Relaxed structures from a DFT study of Ni(CH3CH(CH2)NC(CH3)NCH(CH3)CH3)(iPr-amd) adsorbed on Al/Ni-terminated NiAl(110)

They can include metastable forms and reference structures, such as a clean host or a free molecule. Learned potentials proposed many of the starting structures, and made any amorphous part.

A slab (Al56C16H33N4Ni57), relaxed in rev-vdW-DF2 with the first 56 atoms held:
166
Lattice="14.112 0 0 -4.704 11.6418 0 0 0 25" pbc="T T F"
Ni 0 0 6
Ni 7.056 0 6
Al 4.704 0.832 6
Al 11.76 0.832 6
Ni 2.352 1.663 6
Ni 9.408 1.663 6
Al 0 2.495 6
Al 7.056 2.495 6
Ni 4.704 3.326 6
Ni 11.76 3.326 6
Al 2.352 4.158 6
Al 9.408 4.158 6
Ni 0 4.989 6
Ni 7.056 4.989 6
Al -2.352 5.821 6
Al 4.704 5.821 6
Ni 2.352 6.652 6
Ni 9.408 6.652 6
Al 0 7.484 6
Al 7.056 7.484 6
Ni -2.352 8.316 6
Ni 4.704 8.316 6
Al 2.352 9.147 6
Al 9.408 9.147 6
Ni 0 9.979 6
Ni 7.056 9.979 6
Al -2.352 10.81 6
Al 4.704 10.81 6
Ni 3.528 0 8.037
Ni 10.584 0 8.037
Al 1.176 0.832 8.037
Al 8.232 0.832 8.037
Ni 5.88 1.663 8.037
Ni 12.936 1.663 8.037
Al 3.528 2.495 8.037
Al 10.584 2.495 8.037
Ni 1.176 3.326 8.037
Ni 8.232 3.326 8.037
Al -1.176 4.158 8.037
Al 5.88 4.158 8.037
Ni 3.528 4.989 8.037
Ni 10.584 4.989 8.037
Al 1.176 5.821 8.037
Al 8.232 5.821 8.037
Ni -1.176 6.652 8.037
Ni 5.88 6.652 8.037
Al 3.528 7.484 8.037
Al 10.584 7.484 8.037
Ni 1.176 8.316 8.037
Ni 8.232 8.316 8.037
Al -1.176 9.147 8.037
Al 5.88 9.147 8.037
Ni -3.528 9.979 8.037
Ni 3.528 9.979 8.037
Al 1.176 10.81 8.037
Al 8.232 10.81 8.037
Ni 0.001 0.013 10.036
Ni 7.048 0.001 10.008
Ni 2.346 1.67 10.038
Ni 9.407 1.661 10.015
Al 7.04 2.483 10.04
Ni -0.002 4.996 10.032
Al 4.691 5.817 10.042
Al -0.001 7.485 10.035
Ni -2.337 8.329 10.026
Ni -0.011 9.981 10.031
Al 4.705 10.816 10.048
Al 4.691 0.829 10.053
Al 11.768 0.832 10.054
Al -0.003 2.499 10.064
Ni 4.713 3.34 10.066
Ni 11.752 3.353 10.066
Al 2.344 4.16 10.058
Al 9.42 4.171 10.085
Ni 7.053 4.975 10.143
Al 11.75 5.823 10.092
Ni 9.393 6.632 10.1
Ni 2.358 6.668 10.065
Al 7.059 7.486 10.064
Ni 4.703 8.326 10.136
Al 2.35 9.148 10.067
Al 9.413 9.156 10.056
Ni 7.038 9.962 10.074
Al -2.352 10.822 10.066
Ni 8.202 3.253 11.916
Ni 5.822 6.634 11.918
Ni 3.537 10.012 11.943
Ni 3.53 0.012 11.996
Ni 5.863 1.654 11.956
Ni 12.932 1.675 11.993
Ni 1.177 3.323 11.994
Ni 3.53 5.006 11.973
Ni -1.123 6.689 11.973
Ni 1.144 8.307 11.954
Ni 8.259 8.326 11.989
Ni -3.51 10.001 11.986
Ni 5.876 11.618 11.966
Al 3.515 2.504 12.139
Al 10.581 2.452 12.108
Al -1.148 4.168 12.149
Ni 10.57 4.984 12.146
Al 10.626 7.508 12.094
Al 8.25 10.823 12.145
Al 1.173 0.84 12.201
Al 8.217 0.818 12.178
Al 1.185 5.808 12.155
Al -1.176 9.168 12.201
Al 1.179 10.816 12.158
Al 8.214 5.796 12.295
Al 5.886 4.162 12.419
Al 3.539 7.508 12.414
Al 5.885 9.131 12.418
Ni 6.966 7.29 13.992
H 1.576 8.123 14.046
C 10.37 4.776 14.156
H 4.79 2.752 14.316
N 8.046 5.686 14.299
H 10.049 3.742 14.38
N 6.183 4.229 14.398
H 9.65 7.839 14.436
N 3.582 7.993 14.364
N 5.809 8.8 14.458
H 7.39 10.104 14.458
H 11.378 4.888 14.59
H 5.333 11.463 14.578
H 3.646 4.83 14.924
C 9.428 5.704 14.933
C 7.076 4.987 15.017
H 1.809 5.901 15.002
C 2.214 8.04 14.964
C 5.215 3.374 15.131
C 4.646 8.34 15.074
C 9.99 7.105 15.186
H 11.091 7.085 15.172
C 6.625 9.833 15.21
H 2.355 10.194 15.209
C 5.827 11.104 15.495
H 6.739 1.909 15.633
C 4.032 4.153 15.699
C 1.706 6.778 15.658
C 1.925 9.328 15.738
H 11.22 0.252 15.834
H 0.834 9.472 15.78
H 9.32 5.233 15.921
H 0.633 6.908 15.866
H 3.224 3.455 15.972
C 5.834 2.345 16.082
H 5.108 1.528 16.226
H 9.677 7.489 16.168
H 7.75 8.325 16.323
H 5.062 10.964 16.274
C 7.419 9.366 16.439
C 7.142 5.066 16.528
H 8.32 9.992 16.531
H 4.279 4.747 16.592
H 2.209 6.553 16.61
C 4.633 8.212 16.579
H 7.602 6.011 16.842
H 2.3 9.32 16.771
H 3.766 7.641 16.915
H 5.536 7.673 16.894
H 7.735 4.241 16.955
H 6.141 5.01 16.965
H 6.081 2.745 17.074
H 4.631 9.181 17.095
H 6.855 9.455 17.377

A slab (Al56C16H33N4Ni57), relaxed in rev-vdW-DF2 with the first 56 atoms held:
166
Lattice="14.112 0 0 -4.704 11.6418 0 0 0 25" pbc="T T F"
Ni 0 0 6
Ni 7.056 0 6
Al 4.704 0.832 6
Al 11.76 0.832 6
Ni 2.352 1.663 6
Ni 9.408 1.663 6
Al 0 2.495 6
Al 7.056 2.495 6
Ni 4.704 3.326 6
Ni 11.76 3.326 6
Al 2.352 4.158 6
Al 9.408 4.158 6
Ni 0 4.989 6
Ni 7.056 4.989 6
Al -2.352 5.821 6
Al 4.704 5.821 6
Ni 2.352 6.652 6
Ni 9.408 6.652 6
Al 0 7.484 6
Al 7.056 7.484 6
Ni -2.352 8.316 6
Ni 4.704 8.316 6
Al 2.352 9.147 6
Al 9.408 9.147 6
Ni 0 9.979 6
Ni 7.056 9.979 6
Al -2.352 10.81 6
Al 4.704 10.81 6
Ni 3.528 0 8.037
Ni 10.584 0 8.037
Al 1.176 0.832 8.037
Al 8.232 0.832 8.037
Ni 5.88 1.663 8.037
Ni 12.936 1.663 8.037
Al 3.528 2.495 8.037
Al 10.584 2.495 8.037
Ni 1.176 3.326 8.037
Ni 8.232 3.326 8.037
Al -1.176 4.158 8.037
Al 5.88 4.158 8.037
Ni 3.528 4.989 8.037
Ni 10.584 4.989 8.037
Al 1.176 5.821 8.037
Al 8.232 5.821 8.037
Ni -1.176 6.652 8.037
Ni 5.88 6.652 8.037
Al 3.528 7.484 8.037
Al 10.584 7.484 8.037
Ni 1.176 8.316 8.037
Ni 8.232 8.316 8.037
Al -1.176 9.147 8.037
Al 5.88 9.147 8.037
Ni -3.528 9.979 8.037
Ni 3.528 9.979 8.037
Al 1.176 10.81 8.037
Al 8.232 10.81 8.037
Ni 7.084 0.009 10.016
Al 4.744 0.85 10.01
Al 0.008 2.484 10.047
Al 7.072 2.509 10.039
Ni 11.759 3.321 10.026
Ni 0.009 4.983 10.021
Ni 7.058 4.999 10.024
Al 0.002 7.493 10.044
Al 7.055 7.477 10.026
Ni 4.704 8.311 10.033
Ni -0.021 9.976 10.039
Ni 7.02 9.965 9.994
Al 11.751 0.837 10.058
Ni 2.389 1.662 10.113
Ni 9.408 1.664 10.054
Ni 4.682 3.32 10.093
Al 2.371 4.151 10.113
Al 9.403 4.156 10.055
Al -2.349 5.821 10.076
Al 4.691 5.802 10.098
Ni 2.372 6.626 10.072
Ni 9.425 6.659 10.09
Ni -2.387 8.318 10.15
Al 2.349 9.143 10.059
Al 9.409 9.148 10.105
Al -2.377 10.789 10.146
Al 4.698 10.808 10.057
Ni -4.686 11.631 10.078
Ni 3.712 0.086 11.933
Ni 5.923 1.701 11.947
Ni 10.531 0.012 11.988
Ni 12.958 1.656 11.98
Ni 1.133 3.3 11.974
Ni 8.236 3.315 11.996
Ni 10.564 4.958 11.972
Ni -1.15 6.687 11.959
Ni 5.918 6.694 11.961
Ni 1.167 8.316 11.987
Ni 8.146 8.277 11.963
Ni 3.533 9.99 11.987
Al 8.089 10.811 12.046
Al 5.911 4.163 12.127
Al 1.155 5.825 12.143
Al 3.526 7.514 12.145
Al 1.23 10.815 12.121
Al 1.219 0.808 12.156
Al 8.221 0.842 12.205
Al 10.603 2.488 12.198
Al -1.187 4.161 12.153
Ni 3.544 4.973 12.177
Al 8.216 5.798 12.192
Al -1.176 9.211 12.181
Al 5.845 9.155 12.199
Ni -3.808 9.885 12.289
Al 10.566 7.446 12.4
Al 3.535 2.462 12.513
Ni -2.254 10.941 13.758
H 8.874 11.499 14.084
C 3.89 4.839 14.19
H 11.132 5.646 14.174
N -3.942 9.911 14.346
H 1.19 3.778 14.384
H 4.977 4.849 14.393
N 10.674 7.62 14.363
N 3.509 2.391 14.453
H 3.53 5.812 14.565
H 1.617 11.276 14.825
H -0.93 6.754 14.885
H 7.626 9.352 14.928
N 3.721 0.109 14.952
C 3.27 3.727 15.039
C 11.057 6.347 15.034
C 10.366 8.731 15.02
C 9.181 10.89 14.958
H -0.631 9.742 15.066
C 3.955 1.383 15.245
C 1.777 3.914 15.312
H 1.219 0.805 15.444
H 1.597 9.598 15.392
H 7.067 10.977 15.363
H 8.991 5.855 15.529
C 7.892 10.259 15.495
C -1.648 6.383 15.634
C 1.232 10.612 15.613
H 1.576 4.924 15.706
C -0.311 10.621 15.659
C 0.35 0.308 15.9
H -1.346 5.36 15.913
C 10 5.713 15.945
H 1.417 3.172 16.042
H 3.77 3.792 16.021
H 10.188 4.628 15.985
H -0.427 1.073 16.064
H 5.404 2.616 16.266
C 4.749 1.761 16.482
H -1.57 7.011 16.534
C 10.19 8.687 16.519
H 7.946 10.007 16.562
H 1.687 10.925 16.565
H 5.376 0.94 16.826
H 9.264 8.154 16.774
H -4.053 11.565 16.886
H 10.016 6.09 16.976
H -3.092 8.147 16.985
H 10.145 9.683 16.957
H -1.943 10.429 17.086
C -0.848 10.385 17.075
H 4.081 2.04 17.312
H -0.536 9.388 17.423
H -0.469 11.123 17.796

A slab (Al56C16H33N4Ni57), relaxed in rev-vdW-DF2 with the first 56 atoms held:
166
Lattice="14.112 0 0 -4.704 11.6418 0 0 0 25" pbc="T T F"
Ni 0 0 6
Ni 7.056 0 6
Al 4.704 0.832 6
Al 11.76 0.832 6
Ni 2.352 1.663 6
Ni 9.408 1.663 6
Al 0 2.495 6
Al 7.056 2.495 6
Ni 4.704 3.326 6
Ni 11.76 3.326 6
Al 2.352 4.158 6
Al 9.408 4.158 6
Ni 0 4.989 6
Ni 7.056 4.989 6
Al -2.352 5.821 6
Al 4.704 5.821 6
Ni 2.352 6.652 6
Ni 9.408 6.652 6
Al 0 7.484 6
Al 7.056 7.484 6
Ni -2.352 8.316 6
Ni 4.704 8.316 6
Al 2.352 9.147 6
Al 9.408 9.147 6
Ni 0 9.979 6
Ni 7.056 9.979 6
Al -2.352 10.81 6
Al 4.704 10.81 6
Ni 3.528 0 8.037
Ni 10.584 0 8.037
Al 1.176 0.832 8.037
Al 8.232 0.832 8.037
Ni 5.88 1.663 8.037
Ni 12.936 1.663 8.037
Al 3.528 2.495 8.037
Al 10.584 2.495 8.037
Ni 1.176 3.326 8.037
Ni 8.232 3.326 8.037
Al -1.176 4.158 8.037
Al 5.88 4.158 8.037
Ni 3.528 4.989 8.037
Ni 10.584 4.989 8.037
Al 1.176 5.821 8.037
Al 8.232 5.821 8.037
Ni -1.176 6.652 8.037
Ni 5.88 6.652 8.037
Al 3.528 7.484 8.037
Al 10.584 7.484 8.037
Ni 1.176 8.316 8.037
Ni 8.232 8.316 8.037
Al -1.176 9.147 8.037
Al 5.88 9.147 8.037
Ni -3.528 9.979 8.037
Ni 3.528 9.979 8.037
Al 1.176 10.81 8.037
Al 8.232 10.81 8.037
Ni 9.414 1.66 10.04
Ni 11.768 3.308 10.031
Al 9.413 4.144 10.04
Ni 0.004 4.978 10.015
Ni 7.094 5.002 9.991
Al 4.717 5.842 10.029
Ni 2.34 6.656 10.007
Al -0.021 7.492 10.022
Al 7.052 7.474 10.032
Ni 4.704 8.33 10.019
Ni 7.037 9.969 9.995
Al 4.701 10.827 10.025
Al 4.712 0.845 10.098
Al 11.768 0.832 10.056
Ni 2.377 1.619 10.135
Al 0.014 2.474 10.052
Al 7.06 2.494 10.064
Ni 4.693 3.329 10.071
Al 2.351 4.15 10.072
Al 11.761 5.81 10.074
Ni 9.429 6.647 10.075
Ni -2.399 8.312 10.145
Al 9.403 9.137 10.087
Al 2.339 9.151 10.071
Ni -0.01 10.011 10.147
Ni -4.659 11.619 10.077
Ni 2.329 11.638 10.102
Al -2.348 10.783 10.208
Ni 3.563 5.077 11.931
Ni 1.134 8.248 11.944
Ni 3.592 9.986 11.937
Ni 12.97 1.645 11.991
Ni 5.934 1.721 12.036
Ni 1.17 3.284 11.985
Ni 8.259 3.328 11.981
Ni 10.577 4.904 11.961
Ni -1.125 6.641 11.953
Ni 5.89 6.689 11.978
Ni 8.152 8.249 11.963
Al 8.11 10.815 12.045
Ni 5.846 11.633 11.973
Al 5.938 4.25 12.051
Al 3.519 7.505 12.139
Ni 3.785 0.059 12.196
Al 1.2 0.766 12.188
Al 8.26 0.848 12.175
Al 10.61 2.457 12.196
Al 3.55 2.613 12.216
Al -1.157 4.137 12.153
Al 1.193 5.784 12.166
Al 8.224 5.79 12.177
Al -1.209 9.131 12.181
Al 5.864 9.146 12.166
Ni -3.857 9.742 12.289
Al 10.574 7.341 12.396
Al 1.3 10.748 12.379
Ni -2.367 10.733 13.804
H 5.707 2.04 13.919
C 4.638 2.405 13.973
H 11.02 5.412 14.18
H 2.96 9.512 14.176
H 8.701 11.114 14.226
N 3.901 0.084 14.277
N -3.911 9.695 14.346
H 4.728 3.409 14.429
N 10.757 7.417 14.381
N 1.194 10.505 14.363
H 7.719 8.743 14.491
H 1.802 1.949 14.647
H -0.885 6.411 14.764
C 3.921 1.456 14.93
C 11.093 6.125 15.033
H 1.218 7.891 15.047
C 10.596 8.545 15.031
C 2.301 9.775 15.031
C 9.034 10.408 15.01
C 0.122 10.929 14.972
C 7.878 9.458 15.315
C 2.589 2.014 15.414
H 6.95 10.04 15.435
H 3.431 11.602 15.356
C -1.574 6.005 15.521
H 9.03 5.786 15.623
H 2.714 3.08 15.662
H -1.331 4.938 15.653
C 1.92 8.449 15.687
H 4.563 1.361 15.827
H 2.829 7.834 15.791
C 3.14 10.699 15.915
C 10.042 5.651 16.037
H 0.892 0.172 16.086
H 10.187 4.574 16.215
H 8.037 8.888 16.243
H 4.062 10.172 16.204
C 9.335 11.314 16.209
H 13.261 0.452 16.254
H 2.247 1.498 16.322
C -0.194 10.629 16.418
H -1.379 6.506 16.481
C -3.303 8.65 16.523
H -0.492 9.573 16.498
H 1.483 8.566 16.688
H -2.961 9.655 16.784
H 2.628 11.009 16.838
H -1.037 11.24 16.76
H -2.554 7.929 16.86
H 10.098 6.161 17.008
H 9.883 8.447 17.08
H 0.662 10.783 17.087
H 9.323 10.781 17.169

A slab (Al56C16H33N4Ni57), relaxed in rev-vdW-DF2 with the first 56 atoms held:
166
Lattice="14.112 0 0 -4.704 11.6418 0 0 0 25" pbc="T T F"
Ni 0 0 6
Ni 7.056 0 6
Al 4.704 0.832 6
Al 11.76 0.832 6
Ni 2.352 1.663 6
Ni 9.408 1.663 6
Al 0 2.495 6
Al 7.056 2.495 6
Ni 4.704 3.326 6
Ni 11.76 3.326 6
Al 2.352 4.158 6
Al 9.408 4.158 6
Ni 0 4.989 6
Ni 7.056 4.989 6
Al -2.352 5.821 6
Al 4.704 5.821 6
Ni 2.352 6.652 6
Ni 9.408 6.652 6
Al 0 7.484 6
Al 7.056 7.484 6
Ni -2.352 8.316 6
Ni 4.704 8.316 6
Al 2.352 9.147 6
Al 9.408 9.147 6
Ni 0 9.979 6
Ni 7.056 9.979 6
Al -2.352 10.81 6
Al 4.704 10.81 6
Ni 3.528 0 8.037
Ni 10.584 0 8.037
Al 1.176 0.832 8.037
Al 8.232 0.832 8.037
Ni 5.88 1.663 8.037
Ni 12.936 1.663 8.037
Al 3.528 2.495 8.037
Al 10.584 2.495 8.037
Ni 1.176 3.326 8.037
Ni 8.232 3.326 8.037
Al -1.176 4.158 8.037
Al 5.88 4.158 8.037
Ni 3.528 4.989 8.037
Ni 10.584 4.989 8.037
Al 1.176 5.821 8.037
Al 8.232 5.821 8.037
Ni -1.176 6.652 8.037
Ni 5.88 6.652 8.037
Al 3.528 7.484 8.037
Al 10.584 7.484 8.037
Ni 1.176 8.316 8.037
Ni 8.232 8.316 8.037
Al -1.176 9.147 8.037
Al 5.88 9.147 8.037
Ni -3.528 9.979 8.037
Ni 3.528 9.979 8.037
Al 1.176 10.81 8.037
Al 8.232 10.81 8.037
Ni 2.37 1.657 10.033
Al 2.347 4.146 10.018
Al -2.329 5.832 10.034
Ni 2.344 6.645 10.016
Ni 0.004 9.974 10.044
Ni 7.048 9.974 10.002
Al -2.335 10.814 10.05
Ni -4.687 11.637 10.007
Ni 2.339 11.626 10.027
Al 4.704 0.827 10.067
Al 11.768 0.821 10.054
Ni 9.436 1.66 10.076
Al 0.015 2.491 10.053
Al 7.051 2.472 10.051
Ni 4.715 3.334 10.089
Ni 11.786 3.323 10.125
Al 9.417 4.147 10.057
Ni -0.006 4.977 10.067
Ni 7.069 4.97 10.123
Al 4.716 5.807 10.084
Ni 9.418 6.661 10.124
Al 0.002 7.487 10.057
Al 7.048 7.462 10.081
Ni -2.361 8.312 10.063
Ni 4.718 8.285 10.08
Al 2.355 9.14 10.063
Al 9.414 9.152 10.059
Al 4.693 10.79 10.052
Ni 12.979 1.633 11.934
Ni 1.203 3.324 11.948
Ni 3.427 4.951 11.931
Ni 10.671 5.012 11.903
Ni 8.228 8.35 11.936
Ni 5.86 11.639 11.95
Ni 5.865 1.647 11.996
Ni 8.23 3.25 11.955
Ni -1.183 6.649 11.981
Ni 1.16 8.326 11.992
Ni -3.492 9.995 11.956
Ni 3.529 9.963 11.997
Ni -1.174 11.629 11.998
Al 8.202 0.797 12.134
Ni 5.854 6.667 12.058
Al 3.469 7.486 12.136
Al 8.235 10.812 12.146
Al 1.187 0.828 12.18
Al 3.528 2.475 12.202
Al 1.159 5.841 12.151
Al 8.285 5.789 12.232
Al -1.169 9.136 12.158
Al 5.895 9.176 12.172
Al 1.178 10.805 12.202
Al 10.641 2.51 12.313
Al 5.908 4.136 12.254
Al -1.147 4.132 12.421
Al 10.566 7.455 12.389
H 5.598 6.541 13.848
Ni 9.526 4.166 13.947
C 5.906 5.446 13.925
H 10.213 0.74 14.061
H -3.347 9.378 14.108
N 8.394 5.749 14.238
N 10.763 2.721 14.327
H 0.648 4.514 14.306
N 9.983 7.512 14.317
N -1.288 3.887 14.403
H 5.013 5.028 14.423
H 7.079 3.235 14.894
C 7.082 5.396 14.912
C 9.185 6.662 14.944
H 12.512 0.82 14.993
C 10.411 1.379 14.958
C 11.742 3.45 15.02
H -1.521 8.13 15.042
C 10.514 8.735 14.989
C -0.054 4.286 15.135
H 8.269 1.616 15.205
H 0.66 2.237 15.179
H 8.508 9.534 15.252
H -0.644 6.346 15.4
C 11.617 0.726 15.628
C 7.083 4.051 15.632
H 6.9 6.189 15.654
C -2.277 8.546 15.724
H 6.702 11.294 15.748
C 9.139 1.285 15.787
C 9.484 9.562 15.761
H 9.823 10.611 15.766
C 0.597 3.102 15.856
H 8.976 0.226 16.046
C -0.126 5.562 15.966
H 1.624 3.383 16.14
H -1.912 9.528 16.064
H 6.172 3.957 16.245
H 0.899 5.914 16.161
H 7.953 3.922 16.292
C 11.514 3.697 16.496
C 9.057 6.683 16.451
H 11.836 1.135 16.626
H -2.35 7.888 16.603
H 9.172 1.855 16.728
H 11.404 4.78 16.66
H 0.07 2.797 16.772
H 10.598 3.21 16.836
H 8.856 5.676 16.832
H 8.235 7.335 16.786
H 9.355 9.253 16.808
H -0.623 5.43 16.938
H 9.978 7.05 16.912
H 12.35 3.358 17.121

A slab (Al56C16H33N4Ni57), relaxed in rev-vdW-DF2 with the first 56 atoms held:
166
Lattice="14.112 0 0 -4.704 11.6418 0 0 0 25" pbc="T T F"
Ni 0 0 6
Ni 7.056 0 6
Al 4.704 0.832 6
Al 11.76 0.832 6
Ni 2.352 1.663 6
Ni 9.408 1.663 6
Al 0 2.495 6
Al 7.056 2.495 6
Ni 4.704 3.326 6
Ni 11.76 3.326 6
Al 2.352 4.158 6
Al 9.408 4.158 6
Ni 0 4.989 6
Ni 7.056 4.989 6
Al -2.352 5.821 6
Al 4.704 5.821 6
Ni 2.352 6.652 6
Ni 9.408 6.652 6
Al 0 7.484 6
Al 7.056 7.484 6
Ni -2.352 8.316 6
Ni 4.704 8.316 6
Al 2.352 9.147 6
Al 9.408 9.147 6
Ni 0 9.979 6
Ni 7.056 9.979 6
Al -2.352 10.81 6
Al 4.704 10.81 6
Ni 3.528 0 8.037
Ni 10.584 0 8.037
Al 1.176 0.832 8.037
Al 8.232 0.832 8.037
Ni 5.88 1.663 8.037
Ni 12.936 1.663 8.037
Al 3.528 2.495 8.037
Al 10.584 2.495 8.037
Ni 1.176 3.326 8.037
Ni 8.232 3.326 8.037
Al -1.176 4.158 8.037
Al 5.88 4.158 8.037
Ni 3.528 4.989 8.037
Ni 10.584 4.989 8.037
Al 1.176 5.821 8.037
Al 8.232 5.821 8.037
Ni -1.176 6.652 8.037
Ni 5.88 6.652 8.037
Al 3.528 7.484 8.037
Al 10.584 7.484 8.037
Ni 1.176 8.316 8.037
Ni 8.232 8.316 8.037
Al -1.176 9.147 8.037
Al 5.88 9.147 8.037
Ni -3.528 9.979 8.037
Ni 3.528 9.979 8.037
Al 1.176 10.81 8.037
Al 8.232 10.81 8.037
Al 4.707 0.84 10.049
Ni 2.351 1.656 10.022
Ni 9.425 1.671 10.028
Ni 4.709 3.329 10.022
Ni 11.759 3.317 10.04
Ni -0.009 4.959 10.01
Ni 7.067 4.983 10.032
Al 0.007 7.466 10.04
Al 7.045 7.469 10.023
Al 2.366 9.148 10.044
Ni 7.035 9.96 10.045
Al 4.708 10.82 10.05
Al 11.774 0.83 10.055
Al 0.002 2.475 10.069
Al 7.071 2.501 10.053
Al 2.347 4.143 10.052
Al 9.409 4.159 10.069
Al 4.714 5.819 10.059
Al 11.75 5.802 10.051
Ni 2.393 6.65 10.056
Ni 9.417 6.664 10.072
Ni -2.336 8.301 10.124
Al 9.424 9.14 10.084
Ni 0.011 9.977 10.134
Al -2.361 10.783 10.098
Ni -4.69 11.617 10.062
Ni 2.329 11.64 10.063
Ni 4.715 8.329 10.159
Ni 3.542 0.047 11.939
Ni -1.174 6.599 11.929
Ni 1.234 8.235 11.919
Ni 8.127 8.285 11.92
Ni 3.522 10.037 11.948
Ni 10.581 0.008 11.966
Ni 5.904 1.676 11.955
Ni 12.94 1.657 11.999
Ni 1.183 3.314 11.99
Ni 8.235 3.329 11.997
Ni 3.522 4.984 11.954
Ni 10.584 4.98 11.994
Ni 5.909 6.639 11.953
Al 8.256 0.853 12.137
Al 1.157 5.785 12.107
Ni -3.562 9.974 12.083
Al 8.188 10.818 12.103
Al 1.188 0.842 12.178
Al 3.54 2.505 12.175
Al 10.589 2.492 12.191
Al -1.171 4.135 12.182
Al 5.878 4.16 12.182
Al 8.235 5.812 12.203
Al 10.601 7.47 12.242
Al -1.108 9.121 12.258
Al 1.151 10.787 12.324
Al 3.583 7.498 12.363
Al 5.845 9.149 12.468
C -3.442 8.707 13.978
Ni 2.303 9.14 13.981
H -3.76 9.793 13.966
H 2.823 5.877 14.128
H 6.505 0.739 14.165
N -1.052 9.251 14.231
N 0.939 10.52 14.347
H -1.632 6.561 14.437
N 3.64 7.747 14.389
H 7.455 9.897 14.366
H 9.81 8.228 14.477
N 5.614 9.04 14.467
H 10.589 0.078 14.877
C -2.209 8.606 14.897
C 6.154 0.13 15.029
C 3.099 6.482 15.022
C -0.107 9.834 14.954
H 4.147 0.972 15.06
C 4.609 8.46 15.097
H 5.116 5.68 15.19
H 1.067 7.198 15.208
C 6.717 9.739 15.181
C -1.938 7.157 15.312
H 3.462 11.043 15.332
C 5.065 0.989 15.67
H 5.418 2.032 15.697
H 3.823 4.582 15.709
C 4.156 5.632 15.727
H 11.254 6.71 15.721
C 6.372 11.143 15.678
C 1.798 6.628 15.805
H 7.594 7.855 15.838
H -2.44 9.188 15.808
H 12.009 0.025 15.942
C 2.687 11.582 15.901
H 1.374 5.626 15.983
H -1.15 7.074 16.073
H 7.799 0.929 16.168
C 7.47 8.884 16.208
H 8.473 9.317 16.349
C -0.174 9.78 16.461
C 4.471 8.534 16.6
H 5.723 11.15 16.566
H 4.82 0.694 16.7
H 4.312 5.912 16.778
H 1.918 7.118 16.784
H -0.318 8.747 16.801
H -1.022 10.37 16.846
H 2.493 11.034 16.836
H 3.439 8.334 16.899
H 0.744 10.16 16.912
H 4.745 9.529 16.963
H 5.123 7.806 17.102
H 6.988 8.854 17.194
